Relaxed structures from a DFT study of the reaction O-H* + BBr3 → O-BBr2* + HBr (first ligand exchange) on α-cristobalite SiO2(101) with 4.9 single silanols per nm²

They can include metastable forms and reference structures, such as a clean host or a free molecule. Learned potentials proposed many of the starting structures, and made any amorphous part.

A slab (BBr3H16O64Si32), relaxed in r2SCAN+rVV10 with the first 40 atoms held:
116
Lattice="12.8567 0 0 -2.0524 12.6918 0 0 0 22.5" pbc="T T F"
H 7.08 2.814 6
H 3.353 5.987 6
H -0.375 9.16 6
H 8.755 12.333 6
H 1.73 0.184 6.474
H 10.859 3.357 6.474
H 7.132 6.53 6.474
H 3.405 9.703 6.474
O 5.86 1.102 7.332
O 2.133 4.275 7.332
O 11.262 7.448 7.332
O 7.535 10.621 7.332
Si 6.589 2.542 7.355
Si 2.862 5.715 7.355
Si -0.866 8.888 7.355
Si 8.264 12.061 7.355
Si 2.254 0.295 7.843
O 9.267 0.518 7.774
Si 11.383 3.467 7.843
O 5.539 3.691 7.774
Si 7.656 6.64 7.843
O 1.812 6.864 7.774
Si 3.929 9.813 7.843
O 10.941 10.037 7.774
O 0 2.816 7.898
O 9.129 5.989 7.898
O 5.402 9.162 7.898
O 1.675 12.335 7.898
Si 5.232 0.017 8.345
O 2.383 1.84 8.29
Si 1.505 3.19 8.345
O 11.512 5.013 8.29
Si 10.634 6.363 8.345
O 7.785 8.186 8.29
Si 6.907 9.536 8.345
O 4.058 11.358 8.29
O 7.806 2.577 8.414
O 4.078 5.75 8.414
O 0.351 8.923 8.414
O 9.481 12.096 8.414
Si 9.106 1.719 8.854
O 10.408 2.674 8.865
Si 5.379 4.896 8.858
O 6.683 5.847 8.862
Si 1.649 8.066 8.854
O 2.955 9.019 8.864
Si 10.775 11.236 8.851
O -0.775 12.188 8.864
O 5.233 0.631 9.839
O 1.531 3.811 9.834
O 10.657 6.996 9.826
O 6.968 10.191 9.812
O 10.53 10.649 10.333
O 8.915 1.145 10.356
O 5.196 4.376 10.379
O 1.447 7.509 10.357
O 5.526 8.447 11.142
O 9.268 5.277 11.243
Si 6.299 9.867 11.23
Si 4.563 0.371 11.284
O 0.114 2.118 11.255
Si 0.882 3.544 11.285
Si 10.011 6.718 11.273
O 1.694 11.669 11.252
O -0.144 4.745 11.628
O 8.964 7.895 11.625
O 5.228 11.035 11.569
O 3.613 1.609 11.669
Si 9.416 1.316 11.889
Si 5.677 4.559 11.918
Si 1.93 7.701 11.891
Si 11.045 10.808 11.859
O -0.348 10.153 12.002
O 10.89 0.717 12.107
O 7.152 3.952 12.133
O 3.42 7.111 12.084
O 9.484 2.864 12.325
Si 4.955 7.499 12.334
O 2.04 9.257 12.317
O -1.659 12.366 12.258
O 5.762 0.32 12.382
Si 12.443 1.066 12.38
O 2.04 3.57 12.412
Si 8.705 4.277 12.397
O 5.779 6.116 12.368
O 11.181 6.757 12.387
O 7.426 9.896 12.38
Si 1.156 10.613 12.372
Si 5.051 12.198 12.663
O 8.378 0.458 12.809
Si 3.375 2.746 12.805
Si -0.365 5.885 12.76
O 0.915 6.873 12.836
Si 8.742 9.029 12.766
O 10.01 10.028 12.828
O 4.639 3.754 12.853
O 5.134 8.376 13.718
O -0.206 1.73 13.849
O 8.929 4.986 13.845
O 1.262 11.358 13.796
H 4.896 10.253 13.931
O 4.821 11.236 14.061
O 3.05 2.093 14.249
H 9.818 4.917 14.218
O -0.727 5.196 14.188
H 5.952 8.242 14.219
O 8.383 8.327 14.184
H 0.663 1.611 14.255
H -0.284 4.374 14.421
H 8.73 7.444 14.352
H 1.711 10.954 14.557
H 3.697 1.5 14.652
Br 6.241 0.845 15.622
B 4.693 11.599 15.56
Br 3.234 10.403 16.276
Br 6.442 11.21 16.403

A slab (BBr3H16O64Si32), relaxed in r2SCAN+rVV10 with the first 40 atoms held:
116
Lattice="12.8567 0 0 -2.0524 12.6918 0 0 0 22.5" pbc="T T F"
H 7.08 2.814 6
H 3.353 5.987 6
H -0.375 9.16 6
H 8.755 12.333 6
H 1.73 0.184 6.474
H 10.859 3.357 6.474
H 7.132 6.53 6.474
H 3.405 9.703 6.474
O 5.86 1.102 7.332
O 2.133 4.275 7.332
O 11.262 7.448 7.332
O 7.535 10.621 7.332
Si 6.589 2.542 7.355
Si 2.862 5.715 7.355
Si -0.866 8.888 7.355
Si 8.264 12.061 7.355
Si 2.254 0.295 7.843
O 9.267 0.518 7.774
Si 11.383 3.467 7.843
O 5.539 3.691 7.774
Si 7.656 6.64 7.843
O 1.812 6.864 7.774
Si 3.929 9.813 7.843
O 10.941 10.037 7.774
O 0 2.816 7.898
O 9.129 5.989 7.898
O 5.402 9.162 7.898
O 1.675 12.335 7.898
Si 5.232 0.017 8.345
O 2.383 1.84 8.29
Si 1.505 3.19 8.345
O 11.512 5.013 8.29
Si 10.634 6.363 8.345
O 7.785 8.186 8.29
Si 6.907 9.536 8.345
O 4.058 11.358 8.29
O 7.806 2.577 8.414
O 4.078 5.75 8.414
O 0.351 8.923 8.414
O 9.481 12.096 8.414
Si 1.651 8.064 8.85
Si 9.102 1.717 8.855
O 10.406 2.671 8.864
Si 5.379 4.893 8.854
O 6.68 5.85 8.862
O 2.949 9.027 8.864
Si 10.783 11.236 8.852
O -0.774 12.195 8.863
O 5.211 0.682 9.815
O 1.517 3.83 9.824
O 10.635 7.004 9.827
O 6.947 10.189 9.814
O 1.47 7.486 10.347
O 10.64 10.631 10.344
O 8.882 1.14 10.35
O 5.201 4.329 10.356
O 5.436 8.563 11.215
Si 6.244 9.965 11.24
Si 4.563 0.522 11.274
O 0.002 2.261 11.284
Si 0.838 3.646 11.275
O 9.202 5.366 11.29
Si 9.973 6.79 11.282
O 1.722 11.788 11.323
O 5.231 11.194 11.519
O 3.565 1.724 11.633
O -0.148 4.89 11.573
O 8.962 8.009 11.61
Si 9.376 1.343 11.882
Si 5.674 4.575 11.89
Si 1.945 7.714 11.879
Si 11.061 10.913 11.885
O 10.847 0.728 12.086
O 3.414 7.121 12.147
O -1.666 12.492 12.148
O 7.133 3.949 12.157
O 5.807 6.15 12.225
O 2.07 9.306 12.185
O -0.318 10.313 12.218
O 9.489 2.908 12.251
Si 1.23 10.653 12.343
O 5.762 0.525 12.356
Si 12.381 1.148 12.366
O 1.996 3.675 12.4
Si 8.685 4.301 12.408
O 11.141 6.84 12.402
Si 4.962 7.515 12.366
O 7.384 9.985 12.384
Si -0.389 5.981 12.748
Si 8.721 9.145 12.744
Si 4.99 12.29 12.685
O 8.34 0.54 12.849
Si 3.327 2.846 12.799
O 4.603 3.84 12.848
O 0.881 6.982 12.841
O 9.985 10.153 12.815
O 5.192 8.217 13.816
O -0.274 1.749 13.856
O 8.919 4.93 13.886
O 1.701 11.301 13.866
H 2.7 11.39 13.951
O 4.471 11.492 14.022
O 2.984 2.187 14.224
H 9.822 4.891 14.228
O -0.736 5.252 14.157
H 6.08 8.144 14.192
O 8.366 8.472 14.179
H 4.861 10.64 14.258
H 0.449 1.384 14.383
H -0.208 4.496 14.432
H 8.927 7.769 14.519
H 3.585 1.646 14.756
B 1.144 11.166 15.323
Br -0.806 11.571 15.308
Br 1.542 9.314 15.921
Br 2.167 12.559 16.36

A slab (BBr3H16O64Si32), relaxed in r2SCAN+rVV10 with the first 40 atoms held:
116
Lattice="12.8567 0 0 -2.0524 12.6918 0 0 0 22.5" pbc="T T F"
H 7.08 2.814 6
H 3.353 5.987 6
H -0.375 9.16 6
H 8.755 12.333 6
H 1.73 0.184 6.474
H 10.859 3.357 6.474
H 7.132 6.53 6.474
H 3.405 9.703 6.474
O 5.86 1.102 7.332
O 2.133 4.275 7.332
O 11.262 7.448 7.332
O 7.535 10.621 7.332
Si 6.589 2.542 7.355
Si 2.862 5.715 7.355
Si -0.866 8.888 7.355
Si 8.264 12.061 7.355
Si 2.254 0.295 7.843
O 9.267 0.518 7.774
Si 11.383 3.467 7.843
O 5.539 3.691 7.774
Si 7.656 6.64 7.843
O 1.812 6.864 7.774
Si 3.929 9.813 7.843
O 10.941 10.037 7.774
O 0 2.816 7.898
O 9.129 5.989 7.898
O 5.402 9.162 7.898
O 1.675 12.335 7.898
Si 5.232 0.017 8.345
O 2.383 1.84 8.29
Si 1.505 3.19 8.345
O 11.512 5.013 8.29
Si 10.634 6.363 8.345
O 7.785 8.186 8.29
Si 6.907 9.536 8.345
O 4.058 11.358 8.29
O 7.806 2.577 8.414
O 4.078 5.75 8.414
O 0.351 8.923 8.414
O 9.481 12.096 8.414
Si 5.382 4.894 8.85
Si 1.651 8.063 8.847
Si 9.099 1.717 8.853
O 10.408 2.666 8.865
O 6.679 5.854 8.86
O 2.948 9.027 8.865
Si 10.783 11.237 8.855
O -0.772 12.195 8.865
O 5.194 0.662 9.821
O 1.537 3.817 9.832
O 10.648 7.007 9.824
O 6.942 10.198 9.813
O 8.85 1.139 10.343
O 5.223 4.317 10.345
O 1.467 7.468 10.336
O 10.639 10.653 10.357
O 5.461 8.563 11.215
Si 4.599 0.517 11.305
O 0.052 2.21 11.27
Si 0.875 3.604 11.287
O 9.249 5.337 11.28
Si 10.006 6.768 11.283
Si 6.266 9.965 11.253
O 1.803 11.765 11.437
O -0.144 4.819 11.594
O 8.987 7.974 11.629
O 5.252 11.182 11.574
O 3.576 1.703 11.656
Si 9.389 1.323 11.86
Si 5.713 4.573 11.87
Si 1.974 7.66 11.86
Si 11.074 10.897 11.9
O 10.856 0.673 11.983
O 7.168 3.931 12.136
O 3.453 7.076 12.087
O 9.529 2.882 12.245
O 5.869 6.15 12.191
O 2.083 9.246 12.194
O -0.294 10.32 12.202
O -1.672 12.466 12.242
O 5.835 0.58 12.334
Si 12.365 1.126 12.336
Si 4.99 7.491 12.344
O 2.014 3.619 12.432
Si 8.72 4.276 12.396
O 11.187 6.817 12.389
O 7.424 9.969 12.38
Si 1.261 10.597 12.388
Si -0.362 5.936 12.749
Si 5.017 12.309 12.712
Si 3.386 2.838 12.82
O 4.622 3.875 12.821
O 0.939 6.892 12.823
Si 8.747 9.115 12.757
O 10.021 10.11 12.833
O 8.394 0.525 12.869
O 12.499 1.83 13.796
O 5.181 8.166 13.811
O 8.953 4.91 13.873
O 1.672 11.137 13.972
H 2.642 11.348 14.105
O 4.462 11.576 14.069
H 9.859 4.882 14.21
O -0.725 5.238 14.171
H 6.062 8.097 14.203
O 8.379 8.448 14.192
O 3.349 2.217 14.297
H -0.205 4.478 14.449
H 4.885 10.776 14.4
H 8.914 7.719 14.517
H 12.574 1.244 14.555
H 2.734 1.52 14.568
Br 0.149 9.065 15.303
B 0.972 10.869 15.339
Br -0.464 12.305 15.536
Br 2.369 11.079 16.723

A slab (BBr3H16O64Si32), relaxed in r2SCAN+rVV10 with the first 40 atoms held:
116
Lattice="12.8567 0 0 -2.0524 12.6918 0 0 0 22.5" pbc="T T F"
H 7.08 2.814 6
H 3.353 5.987 6
H -0.375 9.16 6
H 8.755 12.333 6
H 1.73 0.184 6.474
H 10.859 3.357 6.474
H 7.132 6.53 6.474
H 3.405 9.703 6.474
O 5.86 1.102 7.332
O 2.133 4.275 7.332
O 11.262 7.448 7.332
O 7.535 10.621 7.332
Si 6.589 2.542 7.355
Si 2.862 5.715 7.355
Si -0.866 8.888 7.355
Si 8.264 12.061 7.355
Si 2.254 0.294 7.843
O 9.266 0.518 7.774
Si 11.383 3.467 7.843
O 5.539 3.691 7.774
Si 7.656 6.64 7.843
O 1.812 6.864 7.774
Si 3.929 9.813 7.843
O 10.942 10.037 7.774
O 0 2.816 7.898
O 9.129 5.989 7.898
O 5.402 9.162 7.898
O 1.675 12.335 7.898
Si 5.232 0.017 8.345
O 2.383 1.84 8.29
Si 1.505 3.19 8.345
O 11.512 5.013 8.29
Si 10.634 6.363 8.345
O 7.785 8.186 8.29
Si 6.907 9.536 8.345
O 4.058 11.358 8.29
O 7.806 2.577 8.414
O 4.078 5.75 8.414
O 0.351 8.923 8.414
O 9.48 12.096 8.414
Si 10.777 11.237 8.849
Si 9.107 1.719 8.855
O 10.409 2.673 8.865
Si 5.378 4.897 8.86
O 6.683 5.847 8.863
Si 1.645 8.066 8.85
O 2.955 9.014 8.867
O -0.774 12.19 8.864
O 5.245 0.626 9.842
O 1.542 3.821 9.828
O 10.655 7.002 9.823
O 6.985 10.16 9.827
O 1.404 7.501 10.344
O 10.541 10.656 10.332
O 8.92 1.154 10.363
O 5.186 4.387 10.385
O 0.125 2.112 11.227
O 9.266 5.283 11.237
O 5.534 8.446 11.197
Si 4.589 0.348 11.289
Si 0.89 3.538 11.274
Si 10.014 6.722 11.273
Si 6.341 9.85 11.261
O 1.741 11.635 11.253
O -0.142 4.727 11.625
O 8.972 7.899 11.638
O 5.284 11.039 11.578
O 3.621 1.571 11.678
Si 9.428 1.335 11.893
Si 5.662 4.554 11.927
Si 1.907 7.664 11.87
Si 11.065 10.824 11.854
O 3.39 7.035 12.001
O -0.329 10.162 11.99
O 10.902 0.735 12.109
O 7.145 3.961 12.124
O 9.485 2.883 12.329
Si 4.9 7.48 12.329
O 2.044 9.213 12.315
O -1.636 12.383 12.251
O 5.789 0.304 12.387
Si 12.458 1.077 12.368
O 2.051 3.552 12.399
Si 8.696 4.291 12.393
O 5.735 6.105 12.415
O 11.19 6.746 12.379
O 7.451 9.858 12.423
Si 1.182 10.585 12.367
Si 5.088 12.199 12.668
O 8.395 0.483 12.825
Si 3.375 2.716 12.803
Si -0.373 5.861 12.762
O 0.913 6.843 12.842
Si 8.797 9.021 12.805
O 10.03 10.063 12.823
O 4.641 3.721 12.856
O 5 8.411 13.683
O -0.182 1.761 13.827
O 8.888 5.013 13.839
O 1.304 11.322 13.797
H 4.989 10.249 13.911
O 4.892 11.228 14.065
H 0.69 1.648 14.228
O 3.031 2.065 14.245
H 9.779 5.001 14.215
O -0.739 5.162 14.182
H 8.53 7.38 14.296
O 8.659 8.333 14.254
H -0.363 4.295 14.371
H 4.659 8.094 14.527
H 1.739 10.891 14.549
H 3.648 1.427 14.626
B 4.713 11.546 15.561
Br 6.097 0.735 15.672
Br 3.323 10.198 16.201
Br 6.445 11.273 16.461

A slab (H16O64Si32), relaxed in r2SCAN+rVV10 with the first 40 atoms held:
112
Lattice="12.8567 0 0 -2.0524 12.6918 0 0 0 22.5" pbc="T T F"
H 7.08 2.814 6
H 3.353 5.987 6
H -0.375 9.16 6
H 8.755 12.333 6
H 1.73 0.184 6.474
H 10.859 3.357 6.474
H 7.132 6.53 6.474
H 3.405 9.703 6.474
O 5.86 1.102 7.332
O 2.133 4.275 7.332
O 11.262 7.448 7.332
O 7.535 10.621 7.332
Si 6.589 2.542 7.355
Si 2.862 5.715 7.355
Si -0.866 8.888 7.355
Si 8.264 12.061 7.355
Si 2.254 0.294 7.843
O 9.266 0.518 7.774
Si 11.383 3.467 7.843
O 5.539 3.691 7.774
Si 7.656 6.64 7.843
O 1.812 6.864 7.774
Si 3.929 9.813 7.843
O 10.942 10.037 7.774
O 0 2.816 7.898
O 9.129 5.989 7.898
O 5.402 9.162 7.898
O 1.675 12.335 7.898
Si 5.232 0.017 8.345
O 2.383 1.84 8.29
Si 1.505 3.19 8.345
O 11.512 5.013 8.29
Si 10.634 6.363 8.345
O 7.785 8.186 8.29
Si 6.907 9.536 8.345
O 4.058 11.358 8.29
O 7.806 2.577 8.414
O 4.078 5.75 8.414
O 0.351 8.923 8.414
O 9.48 12.096 8.414
Si 9.105 1.719 8.854
O 10.407 2.675 8.864
Si 5.378 4.892 8.854
O 6.679 5.848 8.863
Si 1.651 8.065 8.854
O 2.953 9.021 8.863
Si 10.78 11.238 8.853
O -0.775 12.194 8.863
O 5.249 0.66 9.823
O 1.52 3.832 9.824
O 10.648 7.005 9.824
O 6.922 10.179 9.823
O 8.917 1.144 10.352
O 5.189 4.319 10.353
O 1.463 7.495 10.354
O 10.589 10.665 10.352
O 0.036 2.197 11.247
O 9.168 5.369 11.249
O 5.444 8.539 11.244
O 1.714 11.713 11.241
Si 4.563 0.432 11.26
Si 0.835 3.606 11.262
Si 9.964 6.779 11.263
Si 6.237 9.951 11.261
O 3.555 1.652 11.58
O -0.17 4.828 11.585
O 8.958 8.001 11.585
O 5.227 11.169 11.584
Si 9.373 1.369 11.891
Si 5.646 4.543 11.893
Si 1.92 7.721 11.893
Si 11.049 10.892 11.89
O 10.843 0.764 12.162
O 9.489 2.939 12.248
O 7.115 3.938 12.162
O 3.389 7.115 12.162
O -0.339 10.285 12.157
O -1.69 12.461 12.247
O 5.761 6.112 12.252
O 2.036 9.29 12.253
O 5.718 0.451 12.393
Si 12.391 1.147 12.384
O 1.992 3.623 12.395
Si 8.664 4.318 12.386
O 11.121 6.799 12.394
Si 4.938 7.493 12.384
O 7.394 9.972 12.393
Si 1.208 10.669 12.381
Si 3.318 2.762 12.739
Si -0.408 5.941 12.741
Si 8.721 9.114 12.74
Si 4.992 12.282 12.74
O 8.311 0.591 12.833
O 4.583 3.765 12.834
O 0.858 6.943 12.835
O 9.987 10.115 12.834
O -0.224 1.82 13.848
O 5.183 8.172 13.845
O 1.446 11.35 13.843
O 8.906 4.989 13.85
O 2.97 2.026 14.15
H 0.684 1.778 14.18
H 9.814 4.948 14.181
O -0.759 5.212 14.154
H 6.09 8.125 14.178
O 8.367 8.387 14.154
H 2.352 11.308 14.177
O 4.643 11.551 14.153
H 3.359 1.161 14.314
H -0.345 4.362 14.34
H 8.791 7.545 14.349
H 5.036 10.689 14.323

A slab (BBr2H15O64Si32), relaxed in r2SCAN+rVV10 with the first 40 atoms held:
114
Lattice="12.8567 0 0 -2.0524 12.6918 0 0 0 22.5" pbc="T T F"
H 7.08 2.814 6
H 3.353 5.987 6
H -0.375 9.16 6
H 8.755 12.333 6
H 1.73 0.184 6.474
H 10.859 3.357 6.474
H 7.132 6.53 6.474
H 3.405 9.703 6.474
O 5.86 1.102 7.332
O 2.133 4.275 7.332
O 11.262 7.448 7.332
O 7.535 10.621 7.332
Si 6.589 2.542 7.355
Si 2.862 5.715 7.355
Si -0.866 8.888 7.355
Si 8.264 12.061 7.355
Si 2.254 0.295 7.843
O 9.267 0.518 7.774
Si 11.383 3.467 7.843
O 5.539 3.691 7.774
Si 7.656 6.64 7.843
O 1.812 6.864 7.774
Si 3.929 9.813 7.843
O 10.941 10.037 7.774
O 0 2.816 7.898
O 9.129 5.989 7.898
O 5.402 9.162 7.898
O 1.675 12.335 7.898
Si 5.232 0.017 8.345
O 2.383 1.84 8.29
Si 1.505 3.19 8.345
O 11.512 5.013 8.29
Si 10.634 6.363 8.345
O 7.785 8.186 8.29
Si 6.907 9.536 8.345
O 4.058 11.358 8.29
O 7.806 2.577 8.414
O 4.078 5.75 8.414
O 0.351 8.923 8.414
O 9.481 12.096 8.414
Si 9.107 1.72 8.854
O 10.408 2.677 8.863
Si 5.378 4.892 8.854
O 6.68 5.847 8.863
Si 1.651 8.063 8.852
O 2.949 9.024 8.864
Si 10.777 11.238 8.85
O -0.773 12.189 8.865
O 5.231 0.638 9.839
O 1.521 3.841 9.816
O 10.664 7.011 9.82
O 6.932 10.182 9.82
O 1.472 7.473 10.347
O 10.553 10.667 10.345
O 8.931 1.157 10.357
O 5.189 4.325 10.356
O 0.101 2.158 11.242
O 9.201 5.345 11.22
O 5.442 8.537 11.22
Si 4.589 0.435 11.305
Si 0.854 3.593 11.258
Si 9.984 6.763 11.256
Si 6.246 9.944 11.255
O 1.702 11.732 11.307
O -0.182 4.787 11.589
O 8.961 7.969 11.579
O 5.243 11.162 11.582
O 3.599 1.661 11.653
Si 9.399 1.372 11.896
Si 5.669 4.556 11.888
Si 1.929 7.688 11.887
Si 11.024 10.862 11.88
O 7.137 3.941 12.136
O -0.364 10.221 12.085
O 10.874 0.774 12.151
O 5.793 6.126 12.241
O 3.405 7.107 12.166
O 2.027 9.267 12.225
O 9.511 2.939 12.273
Si 1.169 10.616 12.339
O -1.682 12.42 12.272
O 5.755 0.418 12.422
Si 12.427 1.129 12.387
O 2.022 3.651 12.371
Si 8.683 4.319 12.371
O 11.138 6.782 12.389
Si 4.954 7.498 12.373
O 7.401 9.943 12.387
Si -0.402 5.909 12.741
Si 8.717 9.074 12.74
O 8.342 0.59 12.832
Si 3.341 2.807 12.775
O 0.872 6.904 12.825
O 9.984 10.077 12.838
Si 5.039 12.257 12.765
O 4.619 3.795 12.854
O -0.182 1.816 13.843
O 8.907 5.032 13.822
O 5.204 8.191 13.826
O 1.352 11.275 13.832
O 8.367 8.326 14.143
H 0.73 1.798 14.169
O 2.925 2.169 14.206
H 9.804 4.973 14.181
O -0.749 5.187 14.157
H 6.114 8.158 14.157
H 4.985 10.573 14.249
O 4.803 11.518 14.185
H -0.373 4.315 14.319
H 8.698 7.428 14.264
H 3.486 1.539 14.678
B 1.836 11.016 15.043
Br 2.283 9.252 15.64
Br 2.031 12.477 16.292

A slab (BBr2H15O64Si32), relaxed in r2SCAN+rVV10 with the first 40 atoms held:
114
Lattice="12.8567 0 0 -2.0524 12.6918 0 0 0 22.5" pbc="T T F"
H 7.08 2.814 6
H 3.353 5.987 6
H -0.375 9.16 6
H 8.755 12.333 6
H 1.73 0.184 6.474
H 10.859 3.357 6.474
H 7.132 6.53 6.474
H 3.405 9.703 6.474
O 5.86 1.102 7.332
O 2.133 4.275 7.332
O 11.262 7.448 7.332
O 7.535 10.621 7.332
Si 6.589 2.542 7.355
Si 2.862 5.715 7.355
Si -0.866 8.888 7.355
Si 8.264 12.061 7.355
Si 2.254 0.295 7.843
O 9.267 0.518 7.774
Si 11.383 3.467 7.843
O 5.539 3.691 7.774
Si 7.656 6.64 7.843
O 1.812 6.864 7.774
Si 3.929 9.813 7.843
O 10.941 10.037 7.774
O 0 2.816 7.898
O 9.129 5.989 7.898
O 5.402 9.162 7.898
O 1.675 12.335 7.898
Si 5.232 0.017 8.345
O 2.383 1.84 8.29
Si 1.505 3.19 8.345
O 11.512 5.013 8.29
Si 10.634 6.363 8.345
O 7.785 8.186 8.29
Si 6.907 9.536 8.345
O 4.058 11.358 8.29
O 7.806 2.577 8.414
O 4.078 5.75 8.414
O 0.351 8.923 8.414
O 9.481 12.096 8.414
Si 9.107 1.721 8.851
O 10.409 2.676 8.864
Si 5.377 4.891 8.854
O 6.679 5.847 8.863
Si 1.65 8.066 8.858
O 2.953 9.02 8.863
Si 10.777 11.238 8.852
O -0.773 12.189 8.865
O 5.255 0.647 9.826
O 1.534 3.832 9.823
O 10.674 7.006 9.819
O 6.907 10.166 9.833
O 10.545 10.672 10.345
O 8.929 1.158 10.356
O 5.187 4.308 10.35
O 1.456 7.52 10.367
O 0.113 2.14 11.233
O 9.19 5.344 11.205
Si 9.988 6.754 11.25
Si 4.588 0.398 11.269
Si 0.872 3.572 11.265
O 5.466 8.513 11.28
Si 6.267 9.919 11.291
O 1.758 11.671 11.26
O 3.567 1.603 11.597
O -0.163 4.764 11.601
O 8.974 7.965 11.57
O 5.262 11.138 11.652
Si 9.422 1.385 11.883
Si 5.66 4.514 11.887
Si 1.92 7.697 11.912
Si 11.052 10.85 11.873
O -0.331 10.222 12.031
O 10.886 0.767 12.136
O 7.14 3.915 12.127
O 3.392 7.085 12.139
O 9.532 2.949 12.263
O 5.767 6.078 12.262
O 2.026 9.253 12.349
O -1.668 12.409 12.278
O 5.766 0.44 12.379
Si 12.439 1.114 12.379
O 2.033 3.602 12.392
Si 8.681 4.318 12.358
O 11.138 6.753 12.387
Si 4.938 7.457 12.403
O 7.439 9.932 12.401
Si 1.19 10.634 12.376
Si 3.345 2.723 12.749
Si -0.4 5.888 12.747
Si 5.051 12.31 12.736
O 8.365 0.611 12.836
O 4.622 3.711 12.836
O 0.868 6.887 12.839
Si 8.755 9.058 12.75
O 10.023 10.06 12.839
O -0.188 1.813 13.834
O 8.902 5.033 13.809
O 1.323 11.395 13.808
O 5.127 8.101 13.879
O 8.449 8.288 14.147
H 0.717 1.774 14.176
O 2.995 1.982 14.156
H 9.8 4.978 14.166
O -0.755 5.16 14.16
H 8.714 7.362 14.211
H 6.024 8.154 14.231
O 4.758 11.64 14.187
H 3.322 1.081 14.271
H -0.404 4.274 14.304
H 1.815 10.966 14.522
B 4.97 10.952 15.292
Br 6.718 10.627 15.996
Br 3.439 10.289 16.281

A slab (BBr2H15O64Si32), relaxed in r2SCAN+rVV10 with the first 40 atoms held:
114
Lattice="12.8567 0 0 -2.0524 12.6918 0 0 0 22.5" pbc="T T F"
H 7.08 2.814 6
H 3.353 5.987 6
H -0.375 9.16 6
H 8.755 12.333 6
H 1.73 0.184 6.474
H 10.859 3.357 6.474
H 7.132 6.53 6.474
H 3.405 9.703 6.474
O 5.86 1.102 7.332
O 2.133 4.275 7.332
O 11.262 7.448 7.332
O 7.535 10.621 7.332
Si 6.589 2.542 7.355
Si 2.862 5.715 7.355
Si -0.866 8.888 7.355
Si 8.264 12.061 7.355
Si 2.254 0.295 7.843
O 9.267 0.518 7.774
Si 11.383 3.467 7.843
O 5.539 3.691 7.774
Si 7.656 6.64 7.843
O 1.812 6.864 7.774
Si 3.929 9.813 7.843
O 10.941 10.037 7.774
O 0 2.816 7.898
O 9.129 5.989 7.898
O 5.402 9.162 7.898
O 1.675 12.335 7.898
Si 5.232 0.017 8.345
O 2.383 1.84 8.29
Si 1.505 3.19 8.345
O 11.512 5.013 8.29
Si 10.634 6.363 8.345
O 7.785 8.186 8.29
Si 6.907 9.536 8.345
O 4.058 11.358 8.29
O 7.806 2.577 8.414
O 4.078 5.75 8.414
O 0.351 8.923 8.414
O 9.481 12.096 8.414
Si 10.775 11.238 8.848
Si 9.108 1.719 8.853
O 10.408 2.677 8.862
Si 5.379 4.893 8.854
O 6.681 5.847 8.863
Si 1.65 8.065 8.852
O 2.951 9.022 8.865
O -0.772 12.186 8.867
O 5.244 0.633 9.841
O 1.525 3.831 9.823
O 10.669 7.009 9.82
O 6.934 10.178 9.822
O 10.526 10.664 10.336
O 8.935 1.148 10.353
O 5.193 4.327 10.357
O 1.459 7.492 10.352
O 0.14 2.111 11.242
O 9.236 5.313 11.215
O 5.489 8.499 11.223
Si 4.62 0.394 11.309
Si 0.877 3.553 11.269
Si 10.005 6.738 11.259
Si 6.272 9.918 11.265
O 1.759 11.675 11.287
O -0.171 4.73 11.623
O 8.971 7.927 11.604
O 5.254 11.118 11.614
O 3.609 1.599 11.672
Si 9.421 1.348 11.887
Si 5.688 4.531 11.889
Si 1.94 7.665 11.889
Si 11.036 10.827 11.86
O -0.346 10.176 11.989
O 10.897 0.739 12.122
O 7.162 3.92 12.114
O 3.422 7.081 12.113
O 9.539 2.912 12.273
O 5.802 6.095 12.278
O 2.034 9.232 12.299
Si 1.17 10.584 12.313
O -1.656 12.377 12.283
O 5.785 0.386 12.424
Si 12.448 1.086 12.382
O 2.051 3.605 12.377
Si 8.708 4.29 12.364
O 11.168 6.757 12.383
Si 4.964 7.471 12.367
O 7.436 9.923 12.386
O 8.371 0.568 12.828
Si 3.369 2.76 12.781
O 4.65 3.744 12.847
Si -0.383 5.876 12.752
O 0.906 6.849 12.824
Si 8.742 9.046 12.754
O 10.022 10.034 12.836
Si 5.071 12.231 12.785
O -0.179 1.77 13.841
O 8.922 5.001 13.817
O 5.153 8.181 13.823
O 1.296 11.299 13.791
H 0.726 1.745 14.182
O 2.971 2.133 14.224
H 9.816 4.94 14.18
O -0.745 5.188 14.182
H 6.047 8.157 14.19
O 8.391 8.322 14.167
O 4.894 11.522 14.225
H 8.726 7.429 14.304
H 4.904 10.56 14.258
H -0.344 4.337 14.384
H 3.541 1.501 14.678
B 1.114 10.963 15.065
Br 0.389 9.266 15.584
Br 1.587 12.24 16.425
